Relaxed point defects in MgTa2N3 (P63/mcm)

Each is one defect in a periodic cell, named by the atoms that it adds and removes. Nearby atoms may have rearranged, and its site needn't be the most stable one. Unless it was free, the lattice is the bulk crystal's, which may come from another functional.

Hf in place of one Ta atom (HfMg16N48Ta31, charge +1), loosely relaxed in r2SCAN:
96
Lattice="10.4149 0 0 5.2074 9.0196 0 0 0 10.4452" pbc="T T T"
Mg 2.595 1.502 0.005
Mg 7.802 7.52 0.004
Ta 5.206 9.016 0.009
N 3.522 0.004 1.248
N 3.452 3.034 1.248
N 8.65 3.035 1.248
N 6.032 7.526 1.244
N 11.268 7.541 1.249
N 8.697 0.004 1.268
N 6.057 1.484 1.261
N 11.236 1.495 1.256
N 6.091 4.509 1.26
N 11.299 4.516 1.262
N 8.657 5.99 1.258
N 13.854 5.987 1.261
Ta 6.982 0 2.612
Ta 4.326 1.554 2.611
Ta 9.5 1.569 2.611
Ta 6.914 2.98 2.612
Ta 12.12 2.98 2.612
Ta 4.363 4.505 2.612
Ta 9.566 4.512 2.612
Ta 6.916 6.038 2.611
Ta 12.115 6.048 2.61
Ta 9.534 7.468 2.612
Ta 14.708 7.453 2.612
Hf 7.001 9.016 2.612
N 6.06 1.479 3.962
N 11.24 1.491 3.968
N 3.456 3.028 3.97
N 8.652 3.031 3.971
N 6.094 4.506 3.965
N 11.302 4.512 3.961
N 8.659 5.984 3.966
N 13.856 5.982 3.963
N 6.035 7.52 3.975
N 11.271 7.535 3.97
N 8.733 9.018 3.975
N 13.907 9.017 3.954
Mg 2.596 1.5 5.218
Mg 7.804 1.502 5.229
Mg 5.201 3.006 5.226
Mg 10.403 3.004 5.227
Ta 7.801 4.512 5.238
Ta 13.009 4.5 5.233
Mg 5.196 6.013 5.227
Mg 10.408 6.012 5.225
Mg 7.802 7.518 5.218
Mg 13.011 7.515 5.229
Ta 5.205 9.016 5.212
Ta 10.408 9.016 5.228
N 1.705 0 6.473
N 6.922 0.001 6.476
N 4.344 1.485 6.466
N 9.549 1.485 6.468
N 6.945 3.026 6.472
N 12.153 3.023 6.471
N 4.308 4.51 6.472
N 9.517 4.51 6.472
N 6.944 5.998 6.466
N 12.153 5.993 6.466
N 9.552 7.535 6.471
N 14.755 7.536 6.472
Ta 3.455 0.003 7.832
Ta 8.663 0.003 7.832
Ta 6.073 1.515 7.832
Ta 11.275 1.512 7.832
Ta 3.472 2.992 7.837
Ta 8.679 2.991 7.838
Ta 6.056 4.513 7.832
Ta 11.264 4.513 7.833
Ta 8.676 6.027 7.832
Ta 13.881 6.025 7.831
Ta 6.071 7.505 7.836
Ta 11.285 7.503 7.837
N 1.704 0.003 9.196
N 6.922 0.003 9.192
N 4.342 1.49 9.2
N 9.546 1.488 9.198
N 6.944 3.028 9.198
N 12.15 3.025 9.199
N 4.308 4.513 9.197
N 9.515 4.513 9.197
N 6.943 6.001 9.201
N 12.151 5.998 9.2
N 9.549 7.537 9.198
N 14.753 7.538 9.196
Mg 7.804 1.504 10.439
Mg 5.2 3.007 10.442
Mg 10.401 3.006 10.441
Ta 7.8 4.515 10.432
Ta 13.008 4.502 10.432
Mg 5.195 6.015 10.441
Mg 10.408 6.014 10.443
Mg 13.01 7.518 10.439
Ta 10.406 9.017 10.437

Hf in place of one Ta atom (HfMg16N48Ta31, atomic moments summing to 0.7 μB), loosely relaxed in r2SCAN:
96
Lattice="10.4149 0 0 5.2074 9.0196 0 0 0 10.4452" pbc="T T T"
Mg 2.604 1.5 0.001
Mg 7.811 7.519 0.001
Ta 5.216 9.016 0.014
N 3.526 0.001 1.239
N 11.251 1.496 1.243
N 3.463 3.029 1.24
N 8.662 3.029 1.239
N 8.67 5.99 1.248
N 13.867 5.988 1.249
N 6.045 7.521 1.234
N 11.28 7.534 1.24
N 8.699 0.001 1.257
N 6.07 1.485 1.25
N 6.096 4.507 1.25
N 11.304 4.513 1.252
Ta 4.339 1.541 2.607
Ta 9.513 1.552 2.608
Ta 6.932 2.991 2.61
Ta 12.139 2.991 2.609
Ta 4.356 4.505 2.609
Ta 9.561 4.51 2.609
Ta 6.93 6.029 2.608
Ta 12.131 6.036 2.607
Ta 9.551 7.481 2.609
Ta 14.724 7.471 2.609
Hf 6.994 9.016 2.609
Ta 12.177 9.018 2.609
N 3.528 -0.001 3.979
N 6.071 1.482 3.968
N 11.252 1.493 3.975
N 3.465 3.025 3.974
N 8.663 3.027 3.975
N 6.097 4.507 3.968
N 11.306 4.511 3.965
N 8.67 5.988 3.97
N 13.867 5.986 3.968
N 6.047 7.519 3.981
N 11.281 7.531 3.974
N 13.908 9.018 3.96
Mg 2.603 1.498 5.216
Mg 7.814 1.5 5.226
Mg 5.21 3.005 5.223
Mg 10.413 3.003 5.225
Ta 2.602 4.501 5.225
Ta 7.809 4.512 5.226
Mg 5.204 6.013 5.225
Mg 10.417 6.01 5.223
Mg 7.811 7.517 5.216
Mg 13.021 7.515 5.227
Ta 5.214 9.016 5.204
Ta 10.417 9.016 5.22
N 4.353 1.485 6.464
N 9.557 1.485 6.467
N 1.748 3.02 6.469
N 6.955 3.024 6.469
N 4.318 4.508 6.47
N 9.526 4.508 6.47
N 6.953 5.997 6.464
N 12.161 5.993 6.464
N 4.35 7.533 6.471
N 9.561 7.533 6.469
N 6.922 9.017 6.472
N 12.139 9.018 6.475
Ta 3.467 0.001 7.83
Ta 8.675 0.001 7.83
Ta 6.083 1.512 7.83
Ta 11.284 1.509 7.83
Ta 3.483 2.99 7.834
Ta 8.688 2.99 7.834
Ta 6.069 4.511 7.83
Ta 11.276 4.51 7.831
Ta 8.684 6.022 7.83
Ta 13.89 6.022 7.829
Ta 6.081 7.503 7.833
Ta 11.295 7.501 7.834
N 1.714 0.001 9.191
N 6.931 0 9.187
N 4.352 1.487 9.199
N 9.555 1.485 9.196
N 1.746 3.022 9.194
N 6.954 3.025 9.194
N 4.319 4.51 9.193
N 9.525 4.51 9.193
N 6.953 5.998 9.199
N 12.16 5.995 9.199
N 9.559 7.534 9.194
N 14.763 7.535 9.191
Mg 7.813 1.502 10.436
Mg 5.209 3.006 10.439
Mg 10.411 3.004 10.438
Ta 2.601 4.502 10.436
Ta 7.809 4.514 10.437
Mg 5.204 6.014 10.438
Mg 10.416 6.012 10.439
Mg 13.021 7.516 10.436
Ta 10.417 9.017 10.442

Hf in place of one Ta atom (HfMg32N96Ta63, charge -1), relaxed in r2SCAN:
192
Lattice="13.0186 -4.5098 0 2.6037 13.5293 0 7.8112 4.5098 10.4452" pbc="T T T"
Mg 10.425 -3.012 0.001
Mg 7.811 -1.504 0
Mg 13.018 -1.515 0.001
Hf 0 0 0
Mg 2.595 1.499 0
Mg 7.812 1.502 0
Mg 13.019 1.503 0
Mg 5.205 3.005 0.001
Mg 10.416 3.005 0
Ta 2.601 4.506 0.003
Ta 7.811 4.51 0.001
Mg 5.207 6.015 0.001
Mg 10.417 6.015 0.001
Mg 2.603 7.517 0.001
Mg 7.81 7.518 0.001
Mg 13.027 7.521 0.001
Ta 5.204 9.026 0.004
Ta 10.42 9.021 0.003
Mg 2.604 10.535 0
Mg 7.811 10.524 0.001
Mg 5.196 12.032 0.001
N 11.271 -1.482 1.249
N 8.701 0 1.247
N 13.906 0 1.25
N 6.066 1.485 1.248
N 11.272 1.485 1.247
N 3.462 3.025 1.248
N 8.669 3.024 1.245
N 13.876 3.025 1.246
N 6.095 4.509 1.248
N 11.303 4.509 1.248
N 3.462 5.996 1.249
N 8.67 5.995 1.248
N 6.066 7.533 1.247
N 11.272 7.534 1.248
N 8.699 9.019 1.249
N 11.273 10.506 1.25
N 8.669 12.045 1.246
N 13.891 -3 1.284
N 3.496 0 1.252
N 13.875 5.992 1.252
N 3.491 9.019 1.25
N 13.879 9.019 1.284
N 6.067 10.505 1.25
N 3.476 12.02 1.282
Ta 14.749 -1.512 2.619
Ta 6.957 0 2.611
Ta 12.164 0.002 2.613
Ta 4.334 1.516 2.612
Ta 9.54 1.515 2.609
Ta 14.748 1.516 2.611
Ta 6.938 2.995 2.611
Ta 12.144 2.995 2.611
Ta 4.354 4.511 2.613
Ta 9.56 4.509 2.611
Ta 14.768 4.509 2.613
Ta 6.937 6.024 2.61
Ta 12.142 6.024 2.612
Ta 4.334 7.505 2.613
Ta 9.54 7.505 2.613
Ta 14.747 7.503 2.621
Ta 6.956 9.019 2.613
Ta 12.161 9.02 2.619
Ta 4.334 10.532 2.618
Ta 9.54 10.535 2.611
Ta 14.747 10.537 2.619
Ta 6.938 12.014 2.613
Ta 12.143 12.015 2.613
Ta 4.355 13.53 2.621
N 8.699 0.001 3.976
N 13.906 0.005 3.979
N 6.067 1.486 3.976
N 11.272 1.487 3.976
N 16.481 1.487 3.977
N 3.467 3.026 3.979
N 8.669 3.024 3.974
N 13.876 3.023 3.976
N 6.098 4.51 3.975
N 11.302 4.509 3.975
N 16.51 4.505 3.979
N 8.668 5.994 3.975
N 13.875 5.992 3.979
N 6.067 7.532 3.977
N 11.269 7.53 3.979
N 16.483 7.529 3.984
N 8.698 9.02 3.977
N 13.901 9.02 3.983
N 6.069 10.503 3.979
N 11.269 10.509 3.979
N 16.483 10.511 3.983
N 8.67 12.043 3.976
N 13.875 12.046 3.98
N 6.099 13.53 3.979
Ta 10.415 0 5.223
Ta 15.622 -0.001 5.223
Mg 7.812 1.503 5.222
Mg 13.019 1.504 5.223
Mg 5.207 3.006 5.223
Mg 10.415 3.005 5.222
Mg 15.621 3.006 5.223
Ta 7.812 4.509 5.23
Ta 13.018 4.51 5.223
Mg 5.207 6.013 5.222
Mg 10.415 6.013 5.223
Mg 15.622 6.013 5.224
Mg 7.811 7.516 5.222
Mg 13.018 7.516 5.223
Mg 18.226 7.516 5.224
Ta 5.207 9.02 5.223
Ta 10.416 9.02 5.223
Ta 15.622 9.021 5.216
Mg 7.813 10.524 5.223
Mg 13.019 10.525 5.224
Mg 18.226 10.523 5.223
Mg 10.414 12.026 5.223
Mg 15.621 12.027 5.224
Ta 7.812 13.53 5.223
N 17.334 0 6.467
N 9.559 1.483 6.466
N 14.763 1.486 6.47
N 6.951 3.019 6.463
N 12.165 3.021 6.467
N 17.364 3.026 6.467
N 9.533 4.509 6.463
N 14.735 4.51 6.469
N 6.95 6.001 6.463
N 12.165 5.999 6.467
N 17.367 5.998 6.47
N 9.559 7.537 6.467
N 14.766 7.536 6.471
N 6.923 9.024 6.467
N 12.131 9.021 6.471
N 17.336 9.02 6.471
N 9.557 10.507 6.47
N 14.764 10.506 6.472
N 19.967 10.504 6.467
N 6.953 12.043 6.469
N 12.161 12.043 6.47
N 17.367 12.044 6.471
N 9.528 13.524 6.467
N 14.735 13.528 6.47
Ta 19.079 0 7.825
Ta 11.29 1.515 7.833
Ta 16.496 1.516 7.833
Ta 8.687 2.992 7.827
Ta 13.894 2.995 7.835
Ta 19.099 2.997 7.828
Ta 11.273 4.51 7.827
Ta 16.478 4.511 7.833
Ta 8.686 6.026 7.825
Ta 13.894 6.025 7.833
Ta 19.099 6.025 7.833
Ta 11.291 7.505 7.834
Ta 16.496 7.505 7.836
Ta 8.666 9.021 7.833
Ta 13.873 9.021 7.835
Ta 19.08 9.019 7.833
Ta 11.29 10.535 7.835
Ta 16.496 10.535 7.835
Ta 8.685 12.014 7.835
Ta 13.893 12.014 7.837
Ta 19.099 12.013 7.834
Ta 11.269 13.528 7.833
Ta 16.477 13.529 7.835
Ta 8.684 15.041 7.827
N 14.765 1.485 9.2
N 19.958 1.51 9.164
N 12.161 3.024 9.196
N 17.367 3.024 9.196
N 9.555 4.511 9.162
N 14.735 4.51 9.197
N 19.942 4.511 9.196
N 12.162 5.996 9.198
N 17.368 5.996 9.199
N 9.559 7.537 9.194
N 14.764 7.534 9.198
N 19.971 7.534 9.197
N 12.13 9.021 9.198
N 17.338 9.02 9.198
N 9.558 10.505 9.2
N 14.764 10.506 9.201
N 19.971 10.505 9.198
N 12.161 12.045 9.199
N 17.367 12.045 9.198
N 9.527 13.529 9.196
N 14.733 13.53 9.199
N 19.938 13.53 9.194
N 12.163 15.012 9.197
N 9.542 16.53 9.163
Ta 13.013 4.509 10.443
Ta 18.229 4.504 10.442
Ta 20.833 9.024 10.443

One interstitial H atom (HMg32N96Ta64, charge +1), relaxed in r2SCAN:
193
Lattice="13.0186 -4.5098 0 2.6037 13.5293 0 7.8112 4.5098 10.4452" pbc="T T T"
Mg 7.81 -1.504 0.001
Ta 10.411 0.006 -0.001
Mg 7.81 1.505 0.003
Mg 13.02 1.504 0.001
Mg 5.207 3.007 0.001
Mg 10.414 3.008 0.003
Ta 7.811 4.511 0.009
Mg 5.208 6.014 0.001
Mg 10.415 6.014 0.002
Mg 2.604 7.516 -0.001
Mg 7.81 7.516 0.001
Mg 7.811 10.523 -0.001
N 13.874 -3.028 1.24
N 11.274 -1.487 1.249
N 6.064 1.485 1.25
N 3.459 3.027 1.248
N 8.669 3.024 1.249
N 13.877 3.026 1.247
N 11.304 4.511 1.25
N 3.461 5.995 1.249
N 6.064 7.536 1.247
N 11.272 7.537 1.248
N 3.495 9.02 1.25
N 8.7 9.019 1.249
N 13.911 9.02 1.239
N 6.064 10.502 1.25
N 3.459 12.048 1.238
N 8.668 12.044 1.247
N 3.489 -0.001 1.251
N 8.698 -0.001 1.25
N 13.909 -0.001 1.25
N 11.274 1.487 1.25
N 6.095 4.51 1.25
N 8.669 5.996 1.25
N 13.878 5.998 1.251
N 11.272 10.503 1.25
Ta 14.75 -1.512 2.612
Ta 6.955 0.001 2.612
Ta 12.166 0.004 2.612
Ta 4.334 1.519 2.61
Ta 9.54 1.516 2.61
Ta 14.749 1.516 2.61
Ta 6.936 2.996 2.612
Ta 12.144 2.997 2.612
Ta 4.353 4.511 2.612
Ta 9.56 4.511 2.612
Ta 14.77 4.506 2.612
Ta 6.935 6.027 2.61
Ta 12.14 6.026 2.61
Ta 4.333 7.504 2.612
Ta 9.54 7.505 2.612
Ta 14.723 7.463 2.611
Ta 6.957 9.019 2.612
Ta 12.161 9.019 2.612
H 15.623 9.021 2.615
Ta 4.334 10.533 2.611
Ta 9.54 10.535 2.61
Ta 14.722 10.577 2.61
Ta 6.939 12.01 2.612
Ta 12.139 12.015 2.612
Ta 4.402 13.529 2.611
N 8.698 0 3.974
N 13.91 0 3.974
N 6.064 1.486 3.974
N 11.273 1.487 3.974
N 16.479 1.485 3.975
N 3.46 3.026 3.974
N 8.669 3.023 3.973
N 13.877 3.024 3.975
N 6.095 4.511 3.974
N 11.303 4.511 3.974
N 16.513 4.51 3.974
N 8.668 5.997 3.974
N 13.878 5.997 3.973
N 6.064 7.535 3.975
N 11.272 7.536 3.974
N 16.478 7.537 3.986
N 8.7 9.02 3.975
N 13.912 9.019 3.985
N 6.064 10.504 3.974
N 11.271 10.503 3.974
N 16.478 10.501 3.984
N 8.668 12.043 3.975
N 13.877 12.042 3.973
N 6.093 13.529 3.973
Ta 10.412 0.005 5.226
Ta 15.624 0.004 5.225
Mg 7.81 1.505 5.219
Mg 13.02 1.504 5.222
Mg 5.207 3.007 5.221
Mg 10.414 3.008 5.219
Mg 15.623 3.006 5.223
Ta 7.81 4.511 5.212
Ta 13.016 4.504 5.225
Mg 5.208 6.015 5.221
Mg 10.414 6.014 5.221
Mg 15.628 6.008 5.227
Mg 7.81 7.516 5.221
Mg 13.011 7.518 5.227
Mg 18.228 7.508 5.227
Ta 5.209 9.017 5.224
Ta 10.411 9.02 5.225
Mg 7.811 10.523 5.223
Mg 13.011 10.521 5.226
Mg 18.228 10.531 5.227
Mg 10.414 12.025 5.222
Mg 15.627 12.031 5.226
Ta 7.817 13.529 5.225
Ta 15.622 9.02 5.298
N 17.337 0.001 6.47
N 9.557 1.486 6.466
N 14.764 1.486 6.47
N 6.955 3.027 6.467
N 12.161 3.026 6.468
N 17.369 3.025 6.471
N 9.523 4.51 6.467
N 14.733 4.51 6.471
N 6.954 5.994 6.468
N 12.16 5.995 6.469
N 17.369 5.994 6.475
N 9.557 7.536 6.47
N 14.759 7.524 6.477
N 6.922 9.019 6.472
N 12.128 9.02 6.474
N 17.349 9.02 6.477
N 9.557 10.506 6.47
N 14.758 10.516 6.476
N 19.973 10.505 6.469
N 6.954 12.045 6.47
N 12.161 12.045 6.469
N 17.369 12.046 6.474
N 9.525 13.53 6.468
N 14.733 13.53 6.469
Ta 19.077 0 7.827
Ta 11.29 1.516 7.831
Ta 16.496 1.516 7.833
Ta 8.688 2.99 7.828
Ta 13.893 2.994 7.835
Ta 19.1 2.996 7.835
Ta 11.271 4.51 7.832
Ta 16.476 4.509 7.836
Ta 8.688 6.028 7.827
Ta 13.891 6.024 7.834
Ta 19.101 6.025 7.836
Ta 11.289 7.504 7.835
Ta 16.499 7.5 7.842
Ta 8.665 9.021 7.833
Ta 13.869 9.02 7.839
Ta 19.082 9.021 7.834
Ta 11.289 10.536 7.834
Ta 16.499 10.538 7.839
Ta 8.686 12.013 7.835
Ta 13.892 12.015 7.834
Ta 19.101 12.014 7.835
Ta 11.268 13.529 7.831
Ta 16.476 13.53 7.834
Ta 8.684 15.043 7.832
N 14.764 1.485 9.197
N 19.967 1.495 9.193
N 12.16 3.026 9.196
N 17.368 3.026 9.198
N 9.537 4.51 9.19
N 14.733 4.511 9.198
N 19.94 4.511 9.198
N 12.161 5.995 9.199
N 17.369 5.994 9.202
N 9.557 7.536 9.192
N 14.766 7.537 9.199
N 19.971 7.536 9.198
N 12.129 9.021 9.196
N 17.335 9.02 9.199
N 9.557 10.505 9.197
N 14.766 10.502 9.2
N 19.972 10.504 9.199
N 12.161 12.045 9.194
N 17.368 12.045 9.196
N 9.526 13.53 9.196
N 14.734 13.53 9.194
N 19.939 13.53 9.192
N 12.162 15.013 9.193
N 9.552 16.544 9.19
Mg 18.218 1.502 10.442
Mg 20.835 3.012 10.442
Ta 7.811 4.511 10.372
Ta 13.024 4.509 10.442
Mg 10.417 6.021 10.441
Ta 10.417 9.023 10.443
Ta 20.827 9.015 10.442
Mg 20.821 12.028 10.441
Ta 13.02 13.526 10.442
Ta 18.222 13.53 10.443
Mg 10.422 15.027 10.441
Mg 13.02 16.527 10.441

One interstitial S atom (Mg16N48STa32), loosely relaxed in r2SCAN:
97
Lattice="10.4149 0 0 5.2074 9.0196 0 0 0 10.4452" pbc="T T T"
Mg 5.221 3.027 0.022
Mg 10.428 5.994 0.021
Mg 12.991 7.512 0.002
Mg 2.663 1.797 0.226
Mg 7.87 7.224 0.22
Ta 15.526 9 0.25
N 3.564 -0.001 1.348
N 6.064 1.485 1.27
N 11.27 1.508 1.295
N 8.671 3.008 1.262
N 3.516 3.112 1.316
N 6.106 4.512 1.271
N 11.316 4.504 1.268
N 8.723 5.909 1.319
N 13.875 6.003 1.27
N 6.066 7.497 1.297
N 11.271 7.534 1.263
N 13.822 9.017 1.306
Ta 6.942 0.001 2.632
Ta 6.943 3 2.63
Ta 4.36 4.525 2.641
Ta 9.566 4.493 2.641
Ta 12.145 6.023 2.626
Ta 1.763 0.001 2.652
Ta 4.353 1.522 2.652
Ta 9.528 1.527 2.653
Ta 12.15 3.012 2.653
Ta 6.941 6.011 2.651
Ta 9.565 7.503 2.654
Ta 14.738 7.496 2.658
N 3.503 0 4.005
N 8.712 0.001 3.987
N 0.85 1.474 3.998
N 6.085 1.497 3.987
N 3.471 3.025 4.001
N 8.67 3.023 3.993
N 6.099 4.512 3.991
N 11.306 4.51 3.989
N 8.676 5.99 3.998
N 13.872 5.994 3.987
N 6.059 7.546 4.003
N 11.295 7.521 3.989
Ta 5.236 0 5.199
Mg 2.607 1.505 5.235
Mg 7.814 1.503 5.221
Mg 5.218 3.016 5.229
Mg 10.411 3.016 5.217
Ta 2.613 4.504 5.242
Ta 7.816 4.517 5.248
Mg 5.202 6.006 5.221
Mg 10.424 6.003 5.228
Mg 7.815 7.515 5.235
Mg 13.022 7.516 5.223
Ta 0.012 0.001 5.333
N 4.389 1.527 6.44
N 9.498 1.537 6.45
N 9.597 7.492 6.442
N 1.746 -0.001 6.491
N 6.948 3.037 6.471
N 12.158 3.039 6.465
N 4.314 4.499 6.482
N 9.52 4.522 6.481
N 6.945 5.985 6.461
N 12.157 5.984 6.466
N 14.71 7.487 6.456
N 12.139 9.018 6.464
Ta 8.833 9.018 7.724
Ta 8.631 0.001 7.836
Ta 6.104 1.529 7.821
Ta 11.173 1.592 7.761
Ta 3.482 2.986 7.846
Ta 8.659 3.014 7.835
Ta 6.059 4.51 7.84
Ta 11.265 4.511 7.838
Ta 8.682 6.031 7.842
Ta 13.866 6.004 7.835
Ta 5.976 7.426 7.773
Ta 11.316 7.485 7.824
N 0.866 0.014 8.977
N 6.921 -0.001 9.194
N 4.44 1.524 9.18
N 9.457 1.538 9.186
N 6.94 3.028 9.203
N 12.149 3.028 9.204
N 4.312 4.505 9.203
N 9.515 4.515 9.205
N 6.939 5.992 9.212
N 12.145 5.997 9.206
N 9.65 7.498 9.173
N 14.668 7.486 9.19
S 2.346 0.003 9.563
Ta 5.221 0.004 10.44
Mg 7.789 1.507 10.443
Mg 10.403 2.988 10.435
Ta 7.808 4.446 10.441
Ta 13.009 4.574 10.427
Mg 5.195 6.018 10.44

One interstitial Li atom (LiMg16N48Ta32, atomic moments summing to 0.8 μB), loosely relaxed in r2SCAN:
97
Lattice="10.4149 0 0 5.2074 9.0196 0 0 0 10.4452" pbc="T T T"
N 8.761 0.009 1.206
N 0.872 1.487 1.24
N 8.652 3.002 1.23
N 3.421 3.081 1.203
N 6.068 4.494 1.239
N 11.283 4.531 1.241
N 8.612 5.928 1.197
N 13.849 6.018 1.239
N 6.074 7.532 1.235
N 3.537 -0.001 1.284
N 6.04 1.46 1.273
N 11.225 7.594 1.284
Ta 1.767 0.003 2.611
Ta 7.245 0.031 2.609
Ta 9.591 1.53 2.608
Ta 4.201 1.763 2.602
Ta 6.91 2.975 2.611
Ta 12.111 3.038 2.608
Ta 9.522 4.449 2.609
Ta 4.309 4.557 2.608
Ta 6.876 5.978 2.608
Ta 12.111 6.062 2.605
Ta 9.347 7.213 2.61
Ta 4.373 7.503 2.609
Li 10.398 8.916 2.622
N 6.037 1.461 3.945
N 11.224 7.594 3.93
N 8.743 9.018 3.935
N 8.764 0.005 4.012
N 0.869 1.486 3.976
N 8.652 3.002 3.987
N 3.423 3.077 4.01
N 6.069 4.495 3.977
N 11.284 4.531 3.973
N 8.614 5.924 4.021
N 13.848 6.016 3.976
N 6.073 7.531 3.983
Mg 2.59 1.504 5.222
Mg 7.803 1.507 5.229
Mg 5.199 3.012 5.226
Mg 10.406 3.006 5.226
Ta 7.795 4.494 5.239
Ta 13.003 4.52 5.227
Mg 5.195 6.013 5.226
Mg 10.405 6.011 5.228
Mg 7.795 7.516 5.23
Mg 13.008 7.518 5.223
Ta 5.21 9.017 5.242
Ta 5.194 0.004 5.259
N 1.725 0 6.479
N 6.92 0 6.47
N 4.332 1.496 6.463
N 9.55 1.49 6.473
N 6.932 3.007 6.481
N 12.147 3.029 6.473
N 4.305 4.515 6.475
N 9.515 4.502 6.478
N 6.938 5.994 6.473
N 12.141 6.012 6.468
N 9.542 7.527 6.468
N 14.759 7.53 6.475
Ta 3.45 0.002 7.831
Ta 8.667 0 7.831
Ta 6.068 1.516 7.831
Ta 11.281 1.516 7.83
Ta 3.463 3.001 7.832
Ta 8.677 2.989 7.834
Ta 6.052 4.51 7.831
Ta 11.263 4.513 7.83
Ta 8.669 6.016 7.83
Ta 13.878 6.026 7.83
Ta 6.077 7.5 7.834
Ta 11.279 7.502 7.832
N 1.723 0.003 9.184
N 6.919 0.002 9.193
N 4.329 1.501 9.201
N 9.553 1.491 9.192
N 6.931 3.01 9.184
N 12.147 3.029 9.188
N 4.305 4.516 9.186
N 9.514 4.505 9.186
N 6.935 5.994 9.191
N 12.138 6.017 9.194
N 9.54 7.531 9.196
N 14.758 7.533 9.188
Ta 0 0 10.428
Ta 5.191 0.012 10.407
Mg 2.589 1.507 10.438
Mg 7.803 1.51 10.434
Mg 5.198 3.015 10.434
Mg 10.405 3.007 10.437
Ta 7.796 4.499 10.429
Ta 13 4.523 10.426
Mg 5.195 6.015 10.436
Mg 10.405 6.017 10.435
Mg 7.794 7.518 10.434
Mg 13.005 7.52 10.439
